Relaxed structures from a DFT study of Sn substituting for Ru at the Σ5 (310)[001] symmetric tilt grain boundary in CsCl-type RuAl

They can include metastable forms and reference structures, such as a clean host or a free molecule. Learned potentials proposed many of the starting structures, and made any amorphous part.

A periodic cell (Al78Ru77Sn), relaxed in r2SCAN with the first 24 atoms held:
156
Lattice="8.9491 0 0 0 9.4332 0 0 0 25.0331" pbc="T T T"
Ru 1.492 8.683 0.612
Ru 4.475 8.683 0.612
Ru 7.458 8.683 0.612
Al 0 4.099 0.861
Al 2.983 4.099 0.861
Al 5.966 4.099 0.861
Ru 1.492 5.923 1.692
Ru 4.475 5.923 1.692
Ru 7.458 5.923 1.692
Al 0 0.98 1.961
Al 2.983 0.98 1.961
Al 5.966 0.98 1.961
Al 0 8.631 23.527
Al 2.983 8.631 23.527
Al 5.966 8.631 23.527
Ru 1.492 3.82 23.87
Ru 4.475 3.82 23.87
Ru 7.458 3.82 23.87
Al 0 1.786 24.472
Al 2.983 1.786 24.472
Al 5.966 1.786 24.472
Ru 0 6.539 24.729
Ru 2.983 6.539 24.729
Ru 5.966 6.539 24.729
Ru 1.492 2.959 2.536
Ru 4.475 2.958 2.535
Ru 7.458 2.958 2.536
Al 0 7.756 2.622
Al 2.982 7.756 2.622
Al 5.968 7.756 2.621
Al 0 4.808 3.613
Al 2.984 4.81 3.612
Al 5.966 4.809 3.612
Ru 1.491 0.105 3.682
Ru 4.475 0.105 3.681
Ru 7.458 0.105 3.682
Al 0.001 2.033 4.532
Al 2.985 2.032 4.531
Al 5.965 2.032 4.531
Ru 1.491 6.723 4.469
Ru 4.475 6.725 4.467
Ru 7.459 6.723 4.469
Ru 1.495 3.876 5.472
Ru 4.475 3.876 5.473
Ru 7.456 3.876 5.472
Al 0 8.559 5.539
Al 2.983 8.56 5.536
Al 5.967 8.56 5.536
Al 0.001 5.805 6.341
Al 2.989 5.808 6.335
Al 5.963 5.808 6.335
Ru 1.497 1.047 6.423
Ru 4.476 1.047 6.431
Ru 7.455 1.047 6.422
Al 0.002 2.894 7.361
Al 2.992 2.892 7.375
Al 5.96 2.892 7.375
Ru 1.498 7.626 7.391
Ru 4.476 7.632 7.392
Ru 7.454 7.626 7.391
Ru 1.504 4.844 8.198
Ru 4.477 4.838 8.202
Ru 7.45 4.843 8.198
Al 0.002 0.102 8.272
Al 2.996 0.121 8.297
Al 5.957 0.121 8.297
Ru 1.493 1.992 9.331
Ru 7.462 1.992 9.33
Al 0.002 6.623 9.282
Al 2.999 6.617 9.279
Al 5.954 6.616 9.279
Ru 4.477 2.022 9.406
Al 0.002 3.998 9.895
Al 2.983 3.977 9.964
Al 5.971 3.977 9.964
Ru 1.514 8.466 10.158
Ru 4.477 8.482 10.184
Ru 7.44 8.465 10.158
Al 0.002 0.705 10.923
Al 2.987 0.817 11.022
Al 5.968 0.818 11.022
Ru 1.499 5.609 11.34
Ru 4.476 5.596 11.333
Ru 7.454 5.607 11.342
Al 0.002 7.688 11.966
Al 2.97 7.678 11.969
Al 5.984 7.678 11.969
Ru 3.192 2.969 12.167
Ru 5.758 2.969 12.165
Sn 0.004 2.848 12.303
Ru 1.518 0.484 13.071
Ru 7.438 0.481 13.071
Ru 4.478 0.761 13.152
Al 0.004 5.439 13.449
Al 3.012 5.363 13.4
Al 5.939 5.363 13.4
Ru 1.541 3.562 14.245
Ru 7.412 3.563 14.242
Ru 4.476 3.494 14.308
Al 0.002 8.402 14.501
Al 3.005 8.416 14.502
Al 5.948 8.416 14.502
Al 2.951 1.644 15.117
Al 6.002 1.645 15.117
Al 0.001 1.675 15.142
Ru 1.509 6.466 15.143
Ru 4.476 6.457 15.13
Ru 7.444 6.465 15.141
Al 0.001 4.595 16.15
Al 2.98 4.607 16.177
Al 5.973 4.606 16.177
Ru 1.49 9.32 16.218
Ru 4.477 9.334 16.224
Ru 7.463 9.32 16.218
Ru 1.497 2.694 17.017
Ru 4.476 2.684 17.011
Ru 7.455 2.694 17.018
Al 0.001 7.396 17.092
Al 2.984 7.403 17.099
Al 5.967 7.403 17.099
Ru 1.49 5.543 18.034
Ru 4.476 5.545 18.036
Ru 7.461 5.543 18.034
Al 0.001 0.868 18.075
Al 2.978 0.862 18.084
Al 5.973 0.862 18.084
Al 0.001 3.622 18.896
Al 2.984 3.621 18.899
Al 5.966 3.621 18.898
Ru 1.488 8.383 18.973
Ru 4.475 8.381 18.97
Ru 7.461 8.382 18.973
Ru 1.488 1.798 19.938
Ru 4.475 1.801 19.937
Ru 7.461 1.798 19.939
Al 0 6.532 19.925
Al 2.982 6.534 19.925
Al 5.968 6.534 19.925
Ru 1.492 4.599 20.769
Ru 4.474 4.597 20.769
Ru 7.457 4.599 20.769
Al 0 9.312 20.833
Al 2.983 9.313 20.83
Al 5.967 9.313 20.83
Al 0 2.822 21.825
Al 2.982 2.82 21.824
Al 5.967 2.82 21.824
Ru 1.492 7.441 21.88
Ru 4.475 7.443 21.879
Ru 7.457 7.441 21.88
Al 0 5.481 22.537
Al 2.983 5.482 22.537
Al 5.966 5.482 22.537
Ru 1.492 0.951 22.705
Ru 4.475 0.95 22.705
Ru 7.457 0.951 22.705

A periodic cell (Al78Ru77Sn), relaxed in r2SCAN with the first 24 atoms held:
156
Lattice="8.9491 0 0 0 9.4332 0 0 0 25.0331" pbc="T T T"
Ru 1.492 8.683 0.612
Ru 4.475 8.683 0.612
Ru 7.458 8.683 0.612
Al 0 4.099 0.861
Al 2.983 4.099 0.861
Al 5.966 4.099 0.861
Ru 1.492 5.923 1.692
Ru 4.475 5.923 1.692
Ru 7.458 5.923 1.692
Al 0 0.98 1.961
Al 2.983 0.98 1.961
Al 5.966 0.98 1.961
Al 0 8.631 23.527
Al 2.983 8.631 23.527
Al 5.966 8.631 23.527
Ru 1.492 3.82 23.87
Ru 4.475 3.82 23.87
Ru 7.458 3.82 23.87
Al 0 1.786 24.472
Al 2.983 1.786 24.472
Al 5.966 1.786 24.472
Ru 0 6.539 24.729
Ru 2.983 6.539 24.729
Ru 5.966 6.539 24.729
Ru 1.492 2.96 2.529
Ru 4.474 2.96 2.527
Ru 7.458 2.96 2.527
Al 0 7.756 2.618
Al 2.983 7.756 2.618
Al 5.966 7.756 2.617
Al 0.002 4.816 3.605
Al 2.982 4.815 3.605
Al 5.966 4.816 3.604
Ru 1.491 0.106 3.673
Ru 4.475 0.107 3.674
Ru 7.457 0.107 3.674
Al 0.001 2.04 4.519
Al 2.983 2.04 4.519
Al 5.967 2.041 4.518
Ru 1.491 6.729 4.466
Ru 4.474 6.729 4.464
Ru 7.458 6.729 4.464
Ru 1.492 3.885 5.461
Ru 4.475 3.885 5.457
Ru 7.458 3.885 5.457
Al 0 8.565 5.528
Al 2.984 8.565 5.528
Al 5.966 8.563 5.529
Al 2.987 5.813 6.333
Al 5.967 5.814 6.333
Al 8.947 5.813 6.333
Ru 1.493 1.056 6.403
Ru 4.477 1.055 6.403
Ru 7.458 1.055 6.403
Al 2.987 2.91 7.347
Al 5.968 2.914 7.34
Al 8.947 2.91 7.347
Ru 1.492 7.64 7.381
Ru 4.476 7.643 7.383
Ru 7.458 7.643 7.382
Ru 1.493 4.859 8.191
Ru 4.478 4.853 8.191
Ru 7.458 4.853 8.191
Al 2.989 0.124 8.263
Al 5.968 0.131 8.277
Al 8.947 0.124 8.263
Ru 1.493 2.002 9.297
Ru 4.488 2.023 9.299
Ru 7.449 2.022 9.299
Al 2.993 6.636 9.267
Al 5.967 6.636 9.26
Al 8.942 6.636 9.267
Al 0.018 3.983 9.932
Al 2.969 3.983 9.932
Al 5.968 3.967 9.95
Ru 1.493 8.49 10.172
Ru 4.486 8.51 10.164
Ru 7.449 8.509 10.163
Al 3.034 0.861 10.896
Al 8.902 0.861 10.895
Al 5.968 0.863 11.029
Ru 4.49 5.607 11.29
Ru 7.445 5.608 11.29
Ru 1.493 5.626 11.361
Al 3.052 7.642 11.93
Al 8.883 7.643 11.931
Al 5.968 7.681 11.947
Ru 3.126 2.995 12.1
Ru 8.805 2.994 12.1
Ru 5.965 2.994 12.183
Ru 4.394 0.542 13.109
Ru 7.542 0.535 13.108
Sn 1.493 0.981 13.196
Al 3.031 5.311 13.382
Al 5.967 5.337 13.389
Al 8.904 5.311 13.381
Ru 1.492 3.499 14.218
Ru 4.494 3.457 14.244
Ru 7.439 3.458 14.243
Al 3.061 8.315 14.525
Al 8.875 8.314 14.526
Al 5.967 8.36 14.509
Ru 1.493 6.43 15.053
Al 5.967 1.618 15.159
Ru 4.494 6.383 15.155
Ru 7.441 6.383 15.154
Al 3.078 1.734 15.356
Al 8.856 1.734 15.356
Al 0.005 4.553 16.164
Al 2.98 4.553 16.164
Al 5.967 4.556 16.177
Ru 1.493 9.321 16.151
Ru 4.481 9.28 16.23
Ru 7.454 9.279 16.23
Ru 1.493 2.685 17.078
Ru 4.515 2.69 17.102
Ru 7.419 2.69 17.101
Al 0.014 7.373 17.089
Al 2.971 7.373 17.089
Al 5.967 7.364 17.115
Ru 1.493 5.532 18.019
Ru 4.467 5.526 18.04
Ru 7.466 5.526 18.039
Al 0.001 0.84 18.088
Al 2.983 0.84 18.088
Al 5.967 0.822 18.104
Al 0.003 3.619 18.933
Al 2.981 3.619 18.933
Al 5.966 3.636 18.966
Ru 1.492 8.367 18.964
Ru 4.47 8.359 18.983
Ru 7.463 8.359 18.983
Ru 1.491 1.781 19.949
Al 0.005 6.517 19.926
Al 2.979 6.518 19.926
Al 5.966 6.515 19.929
Ru 4.473 1.782 19.953
Ru 7.46 1.783 19.953
Ru 1.492 4.595 20.785
Ru 4.47 4.596 20.794
Ru 7.462 4.596 20.794
Al 0.002 9.301 20.834
Al 2.981 9.301 20.834
Al 5.966 9.299 20.836
Al 0.003 2.814 21.828
Al 2.98 2.814 21.828
Al 5.966 2.816 21.83
Ru 1.492 7.441 21.876
Ru 4.474 7.436 21.886
Ru 7.458 7.436 21.886
Al 0.005 5.482 22.546
Al 2.979 5.482 22.546
Al 5.966 5.481 22.546
Ru 1.492 0.946 22.712
Ru 4.475 0.947 22.71
Ru 7.457 0.947 22.71

A periodic cell (Al78Ru77Sn), relaxed in r2SCAN with the first 24 atoms held:
156
Lattice="8.9491 0 0 0 9.4332 0 0 0 25.0331" pbc="T T T"
Ru 1.492 8.683 0.612
Ru 4.475 8.683 0.612
Ru 7.458 8.683 0.612
Al 0 4.099 0.861
Al 2.983 4.099 0.861
Al 5.966 4.099 0.861
Ru 1.492 5.923 1.692
Ru 4.475 5.923 1.692
Ru 7.458 5.923 1.692
Al 0 0.98 1.961
Al 2.983 0.98 1.961
Al 5.966 0.98 1.961
Al 0 8.631 23.527
Al 2.983 8.631 23.527
Al 5.966 8.631 23.527
Ru 1.492 3.82 23.87
Ru 4.475 3.82 23.87
Ru 7.458 3.82 23.87
Al 0 1.786 24.472
Al 2.983 1.786 24.472
Al 5.966 1.786 24.472
Ru 0 6.539 24.729
Ru 2.983 6.539 24.729
Ru 5.966 6.539 24.729
Ru 1.492 2.967 2.534
Ru 4.475 2.966 2.534
Ru 7.458 2.966 2.534
Al 0 7.763 2.618
Al 2.983 7.763 2.618
Al 5.966 7.763 2.618
Al 0 4.827 3.61
Al 2.984 4.827 3.61
Al 5.966 4.827 3.609
Ru 1.492 0.122 3.68
Ru 4.475 0.121 3.679
Ru 7.457 0.121 3.68
Al 0.001 2.058 4.526
Al 2.983 2.058 4.526
Al 5.967 2.057 4.526
Ru 1.492 6.747 4.466
Ru 4.475 6.748 4.466
Ru 7.457 6.748 4.466
Ru 1.492 3.909 5.47
Ru 4.477 3.907 5.47
Ru 7.457 3.907 5.47
Al 0.003 8.595 5.531
Al 2.981 8.595 5.532
Al 5.966 8.594 5.534
Al 2.988 5.847 6.335
Al 5.967 5.849 6.336
Al 8.947 5.847 6.335
Ru 1.493 1.091 6.42
Ru 4.476 1.089 6.419
Ru 7.459 1.089 6.419
Al 2.988 2.944 7.366
Al 5.968 2.939 7.376
Al 8.947 2.944 7.366
Ru 1.493 7.682 7.386
Ru 4.472 7.685 7.382
Ru 7.463 7.686 7.382
Ru 1.494 4.901 8.186
Ru 4.482 4.891 8.19
Ru 7.454 4.892 8.19
Al 0 0.179 8.29
Al 2.987 0.179 8.29
Al 5.968 0.176 8.292
Al 5.968 6.698 9.243
Ru 1.494 2.061 9.334
Al 0.005 6.69 9.265
Al 2.982 6.69 9.265
Ru 4.467 2.065 9.354
Ru 7.47 2.065 9.353
Al 0.017 4.052 9.934
Al 2.97 4.052 9.934
Al 5.969 4.015 9.983
Ru 1.494 8.566 10.15
Ru 4.471 8.563 10.158
Ru 7.466 8.564 10.158
Al 0.02 0.891 11.035
Al 2.967 0.89 11.035
Al 5.969 0.868 11.006
Ru 4.495 5.718 11.237
Ru 7.441 5.719 11.236
Ru 1.493 5.666 11.353
Al 5.969 7.74 11.931
Al 0.026 7.755 11.936
Al 2.961 7.754 11.936
Ru 3.26 3.048 12.076
Ru 8.674 3.048 12.074
Ru 5.967 2.945 12.219
Ru 1.495 0.394 13.109
Ru 7.438 0.696 13.149
Ru 4.498 0.702 13.15
Al 3.172 5.399 13.305
Al 8.764 5.4 13.304
Al 5.968 5.331 13.356
Sn 1.492 3.336 14.038
Ru 4.52 3.428 14.316
Ru 7.416 3.428 14.315
Al 3.005 8.299 14.498
Al 8.931 8.3 14.498
Al 5.967 8.35 14.49
Ru 1.493 6.288 15.014
Al 3.097 1.468 15.207
Al 8.838 1.467 15.207
Al 5.968 1.559 15.208
Ru 4.496 6.374 15.156
Ru 7.441 6.374 15.156
Al 5.967 4.541 16.213
Al 3.055 4.592 16.239
Al 8.88 4.592 16.24
Ru 1.493 9.224 16.201
Ru 4.494 9.195 16.253
Ru 7.442 9.194 16.253
Ru 1.493 2.659 16.871
Ru 4.481 2.632 17.051
Ru 7.455 2.632 17.051
Al 0.017 7.315 17.099
Al 2.969 7.315 17.098
Al 5.967 7.306 17.129
Ru 1.493 5.482 18.018
Al 0.015 0.816 18.061
Al 2.971 0.817 18.062
Al 5.967 0.807 18.1
Ru 4.484 5.495 18.089
Ru 7.45 5.495 18.089
Al 0.017 3.567 18.894
Al 2.968 3.567 18.895
Al 5.966 3.562 18.927
Ru 1.492 8.342 18.974
Ru 4.466 8.337 18.982
Ru 7.467 8.337 18.982
Ru 1.492 1.758 19.922
Ru 4.464 1.756 19.945
Ru 7.47 1.756 19.945
Al 0.014 6.504 19.937
Al 2.97 6.504 19.937
Al 5.966 6.519 19.959
Ru 1.492 4.573 20.774
Ru 4.471 4.57 20.778
Ru 7.461 4.57 20.777
Al 0.005 9.279 20.834
Al 2.978 9.279 20.834
Al 5.966 9.282 20.833
Al 0.005 2.802 21.819
Al 2.979 2.802 21.819
Al 5.966 2.801 21.82
Ru 1.492 7.42 21.895
Ru 4.473 7.421 21.896
Ru 7.459 7.421 21.897
Al 0.002 5.463 22.541
Al 2.982 5.463 22.542
Al 5.966 5.462 22.542
Ru 1.492 0.944 22.699
Ru 4.475 0.941 22.708
Ru 7.457 0.941 22.708

A periodic cell (Al78Ru77Sn), relaxed in r2SCAN with the first 24 atoms held:
156
Lattice="8.9491 0 0 0 9.4332 0 0 0 25.0331" pbc="T T T"
Ru 1.492 8.683 0.612
Ru 4.475 8.683 0.612
Ru 7.458 8.683 0.612
Al 0 4.099 0.861
Al 2.983 4.099 0.861
Al 5.966 4.099 0.861
Ru 1.492 5.923 1.692
Ru 4.475 5.923 1.692
Ru 7.458 5.923 1.692
Al 0 0.98 1.961
Al 2.983 0.98 1.961
Al 5.966 0.98 1.961
Al 0 8.631 23.527
Al 2.983 8.631 23.527
Al 5.966 8.631 23.527
Ru 1.492 3.82 23.87
Ru 4.475 3.82 23.87
Ru 7.458 3.82 23.87
Al 0 1.786 24.472
Al 2.983 1.786 24.472
Al 5.966 1.786 24.472
Ru 0 6.539 24.729
Ru 2.983 6.539 24.729
Ru 5.966 6.539 24.729
Ru 1.492 2.959 2.535
Ru 4.475 2.958 2.531
Ru 7.458 2.958 2.531
Al 0.002 7.749 2.623
Al 2.981 7.749 2.624
Al 5.966 7.749 2.625
Al 0.002 4.809 3.612
Al 2.981 4.809 3.612
Al 5.966 4.81 3.609
Ru 1.492 0.103 3.669
Ru 4.471 0.104 3.665
Ru 7.461 0.104 3.665
Al 0.003 2.033 4.526
Al 2.981 2.033 4.525
Al 5.967 2.031 4.523
Ru 1.491 6.713 4.478
Ru 4.47 6.713 4.471
Ru 7.463 6.713 4.472
Ru 1.492 3.878 5.477
Ru 4.474 3.872 5.464
Ru 7.46 3.872 5.465
Al 0.006 8.559 5.517
Al 2.978 8.559 5.516
Al 5.967 8.573 5.484
Al 5.966 5.774 6.342
Ru 1.493 1.047 6.415
Ru 4.471 1.044 6.404
Ru 7.463 1.044 6.404
Al 0.009 5.779 6.367
Al 2.976 5.779 6.367
Al 5.967 2.893 7.35
Ru 4.506 7.639 7.326
Ru 7.428 7.639 7.327
Al 0.005 2.899 7.355
Al 2.981 2.899 7.354
Ru 1.493 7.633 7.373
Ru 4.489 4.819 8.238
Ru 7.446 4.818 8.238
Al 0.006 0.089 8.272
Al 2.98 0.089 8.272
Al 5.967 0.083 8.259
Ru 1.492 4.837 8.333
Al 3.09 6.701 9.096
Al 8.845 6.701 9.096
Al 5.967 6.629 9.249
Ru 4.509 1.932 9.29
Ru 7.426 1.931 9.291
Ru 1.493 1.968 9.307
Al 3.105 3.797 9.947
Al 8.831 3.798 9.947
Al 5.967 3.934 10.028
Ru 1.492 8.416 10.242
Ru 4.475 8.488 10.169
Ru 7.46 8.488 10.168
Al 0.021 0.846 10.968
Al 2.966 0.846 10.968
Al 5.968 0.808 11.01
Sn 1.493 5.671 11.132
Ru 4.359 5.639 11.372
Ru 7.575 5.637 11.375
Al 5.967 7.643 11.932
Al 3.131 7.87 12.074
Al 8.802 7.87 12.074
Ru 2.987 2.903 12.242
Ru 5.967 2.885 12.234
Ru 8.947 2.903 12.241
Ru 1.494 0.709 13.139
Ru 4.457 0.731 13.127
Ru 7.478 0.731 13.127
Al 5.966 5.337 13.378
Al 2.996 5.363 13.513
Al 8.942 5.363 13.513
Ru 4.482 3.497 14.245
Ru 7.453 3.498 14.244
Ru 1.493 3.493 14.257
Al 5.968 8.434 14.485
Al 0.032 8.413 14.557
Al 2.956 8.413 14.557
Ru 4.49 6.461 15.132
Ru 7.446 6.462 15.129
Al 0 1.663 15.178
Al 2.987 1.663 15.178
Al 5.968 1.663 15.174
Ru 1.494 6.448 15.183
Al 2.989 4.595 16.198
Al 5.968 4.605 16.176
Al 8.946 4.596 16.198
Ru 4.48 9.316 16.222
Ru 7.456 9.316 16.222
Ru 1.493 9.325 16.261
Ru 1.493 2.696 17.042
Ru 4.48 2.698 17.032
Ru 7.456 2.698 17.032
Al 2.994 7.392 17.118
Al 5.968 7.397 17.099
Al 8.941 7.392 17.118
Ru 4.48 5.545 18.044
Ru 7.456 5.545 18.044
Al 2.995 0.868 18.098
Al 5.968 0.865 18.088
Al 8.94 0.869 18.098
Ru 1.493 5.541 18.062
Al 2.989 3.622 18.916
Al 5.967 3.624 18.913
Al 8.945 3.622 18.916
Ru 1.492 8.385 18.982
Ru 4.478 8.384 18.979
Ru 7.456 8.384 18.979
Ru 1.492 1.8 19.949
Ru 4.478 1.8 19.949
Ru 7.455 1.8 19.948
Al 2.987 6.537 19.936
Al 5.967 6.535 19.933
Al 8.947 6.537 19.936
Ru 1.492 4.598 20.781
Ru 4.476 4.601 20.778
Ru 7.457 4.601 20.778
Al 2.985 9.312 20.836
Al 5.967 9.312 20.837
Al 8.948 9.312 20.836
Al 2.985 2.822 21.829
Al 5.967 2.823 21.831
Al 8.947 2.822 21.829
Ru 1.492 7.441 21.887
Ru 4.475 7.442 21.886
Ru 7.458 7.442 21.886
Al -0.001 5.482 22.542
Al 2.984 5.482 22.542
Al 5.966 5.482 22.542
Ru 1.492 0.95 22.708
Ru 4.475 0.95 22.709
Ru 7.458 0.95 22.709

A periodic cell (Al78Ru77Sn), relaxed in r2SCAN with the first 24 atoms held:
156
Lattice="8.9491 0 0 0 9.4332 0 0 0 25.0331" pbc="T T T"
Ru 1.492 8.683 0.612
Ru 4.475 8.683 0.612
Ru 7.458 8.683 0.612
Al 0 4.099 0.861
Al 2.983 4.099 0.861
Al 5.966 4.099 0.861
Ru 1.492 5.923 1.692
Ru 4.475 5.923 1.692
Ru 7.458 5.923 1.692
Al 0 0.98 1.961
Al 2.983 0.98 1.961
Al 5.966 0.98 1.961
Al 0 8.631 23.527
Al 2.983 8.631 23.527
Al 5.966 8.631 23.527
Ru 1.492 3.82 23.87
Ru 4.475 3.82 23.87
Ru 7.458 3.82 23.87
Al 0 1.786 24.472
Al 2.983 1.786 24.472
Al 5.966 1.786 24.472
Ru 0 6.539 24.729
Ru 2.983 6.539 24.729
Ru 5.966 6.539 24.729
Ru 1.492 2.953 2.534
Ru 4.475 2.955 2.528
Ru 7.458 2.955 2.528
Al 0.004 7.749 2.633
Al 2.979 7.749 2.633
Al 5.966 7.747 2.632
Al 0.007 4.811 3.605
Al 2.976 4.811 3.605
Al 5.966 4.83 3.575
Ru 1.492 0.102 3.689
Ru 4.473 0.095 3.675
Ru 7.459 0.095 3.675
Al 0.003 2.012 4.534
Al 2.98 2.012 4.535
Al 5.966 2 4.529
Ru 1.492 6.715 4.49
Ru 4.467 6.713 4.478
Ru 7.464 6.712 4.479
Ru 4.5 3.87 5.412
Ru 7.432 3.869 5.413
Ru 1.492 3.857 5.462
Al 0 8.541 5.545
Al 2.983 8.542 5.545
Al 5.966 8.55 5.525
Al 5.966 5.741 6.331
Ru 4.473 1.031 6.439
Ru 7.46 1.03 6.439
Al 0.005 5.753 6.364
Al 2.978 5.753 6.365
Ru 1.491 1.044 6.522
Al 3.102 2.972 7.222
Al 8.831 2.971 7.221
Al 5.966 2.894 7.369
Ru 1.491 7.577 7.406
Ru 4.513 7.557 7.372
Ru 7.419 7.556 7.373
Ru 4.484 4.816 8.248
Ru 7.45 4.816 8.247
Al 3.101 9.363 8.231
Al 8.831 9.363 8.231
Al 5.966 0.088 8.297
Ru 1.492 4.718 8.302
Sn 1.492 1.953 9.254
Al 0.011 6.628 9.28
Al 2.973 6.628 9.279
Al 5.966 6.606 9.318
Ru 4.381 1.972 9.36
Ru 7.553 1.973 9.36
Al 5.967 3.918 10.023
Al 3.104 4.063 10.096
Al 8.829 4.064 10.097
Ru 4.483 8.48 10.195
Ru 7.451 8.48 10.195
Ru 1.492 8.582 10.187
Al 5.967 0.841 11.012
Al 3.1 0.745 11.183
Al 8.835 0.745 11.183
Ru 1.492 5.622 11.33
Ru 4.5 5.665 11.376
Ru 7.433 5.665 11.377
Al 0.024 7.624 11.958
Al 2.96 7.624 11.957
Al 5.967 7.697 12.007
Ru 3.031 2.917 12.241
Ru 5.966 2.925 12.248
Ru 8.905 2.916 12.241
Ru 1.493 0.749 13.155
Ru 4.522 0.79 13.22
Ru 7.414 0.79 13.22
Al 0.002 5.338 13.393
Al 2.985 5.338 13.392
Al 5.967 5.342 13.416
Ru 1.493 3.513 14.239
Ru 4.475 3.514 14.261
Ru 7.46 3.514 14.258
Al 2.994 8.462 14.492
Al 5.968 8.453 14.53
Al 8.942 8.463 14.492
Ru 1.493 6.487 15.072
Ru 4.473 6.48 15.084
Ru 7.463 6.481 15.084
Al 0.003 1.687 15.187
Al 2.983 1.686 15.187
Al 5.968 1.699 15.231
Al 0.007 4.635 16.16
Al 2.979 4.635 16.161
Al 5.968 4.633 16.169
Ru 1.493 9.331 16.221
Ru 4.472 9.333 16.241
Ru 7.464 9.333 16.24
Ru 1.493 2.723 17.029
Ru 4.47 2.727 17.039
Ru 7.465 2.727 17.039
Al 0.005 7.403 17.073
Al 2.981 7.403 17.073
Al 5.967 7.401 17.08
Ru 1.493 5.565 18.025
Ru 4.474 5.564 18.027
Ru 7.461 5.565 18.027
Al 0.006 0.884 18.087
Al 2.979 0.884 18.088
Al 5.968 0.889 18.09
Al 0.004 3.644 18.91
Al 2.98 3.644 18.91
Al 5.967 3.644 18.91
Ru 1.492 8.393 18.963
Ru 4.475 8.393 18.965
Ru 7.459 8.393 18.964
Ru 1.492 1.811 19.945
Ru 4.475 1.812 19.945
Ru 7.459 1.812 19.945
Al 0.001 6.545 19.923
Al 2.984 6.545 19.923
Al 5.967 6.545 19.923
Ru 1.492 4.611 20.774
Ru 4.475 4.61 20.772
Ru 7.458 4.61 20.772
Al 0 9.319 20.828
Al 2.983 9.319 20.828
Al 5.966 9.319 20.828
Al 0.001 2.829 21.827
Al 2.983 2.829 21.827
Al 5.966 2.828 21.827
Ru 1.492 7.449 21.877
Ru 4.475 7.448 21.879
Ru 7.458 7.448 21.879
Al 0 5.488 22.538
Al 2.984 5.488 22.539
Al 5.966 5.488 22.538
Ru 1.492 0.953 22.706
Ru 4.474 0.952 22.706
Ru 7.458 0.952 22.706
